Relaxed crystal structures

Li2MgAg (Fm-3m), relaxed in r2SCAN:
{"group": "Fm-3m", "cell": {"a": 6.486}, "sites": [["Ag", "4a", 0, 0, 0], ["Mg", "4b", 0.5, 0.5, 0.5], ["Li", "8c", 0.25, 0.25, 0.25]]}

LiMg2Ag (Fm-3m), relaxed in r2SCAN:
{"group": "Fm-3m", "cell": {"a": 6.642}, "sites": [["Ag", "4a", 0, 0, 0], ["Li", "4b", 0.5, 0.5, 0.5], ["Mg", "8c", 0.25, 0.25, 0.25]]}

Mg2AgB2 (R-3m), relaxed in r2SCAN:
{"group": "R-3m", "cell": {"a": 3.092, "c": 23.884}, "sites": [["Ag", "3a", 0, 0, 0], ["Mg", "6c", 0, 0, 0.4297], ["B", "6c", 0, 0, 0.1659]]}

Mg2AgB3 (R-3m), relaxed in r2SCAN:
{"group": "R-3m", "cell": {"a": 3.069, "c": 51.65}, "sites": [["B", "6c", 0, 0, 0.1666], ["B", "6c", 0, 0, 0.2346], ["B", "6c", 0, 0, 0.0989], ["Mg", "6c", 0, 0, 0.4664], ["Mg", "6c", 0, 0, 0.3998], ["Ag", "6c", 0, 0, 0.3109]]}

Mg2AgB3 (P-3m1), relaxed in r2SCAN:
{"group": "P-3m1", "cell": {"a": 3.064, "c": 34.588}, "sites": [["Mg", "1a", 0, 0, 0], ["Mg", "2c", 0, 0, 0.1015], ["Mg", "2c", 0, 0, 0.2027], ["Mg", "2c", 0, 0, 0.3022], ["Mg", "1b", 0, 0, 0.5], ["B", "2d", "1/3", "2/3", 0.0508], ["B", "2d", "1/3", "2/3", 0.9493], ["B", "2d", "1/3", "2/3", 0.1524], ["B", "2d", "1/3", "2/3", 0.8475], ["B", "2d", "1/3", "2/3", 0.254], ["B", "2d", "1/3", "2/3", 0.7463], ["Ag", "2d", "1/3", "2/3", 0.368], ["Ag", "2d", "1/3", "2/3", 0.5652]]}

Mg2AgB3 (Cmcm), relaxed in r2SCAN:
{"group": "Cmcm", "cell": {"a": 3.553, "b": 25.469, "c": 3.085}, "sites": [["B", "4c", 0, 0.0158, 0.25], ["B", "4c", 0, 0.0887, 0.25], ["B", "4c", 0, 0.8819, 0.25], ["Mg", "4c", 0, 0.4484, 0.25], ["Mg", "4c", 0, 0.6561, 0.25], ["Ag", "4c", 0, 0.7827, 0.25]]}
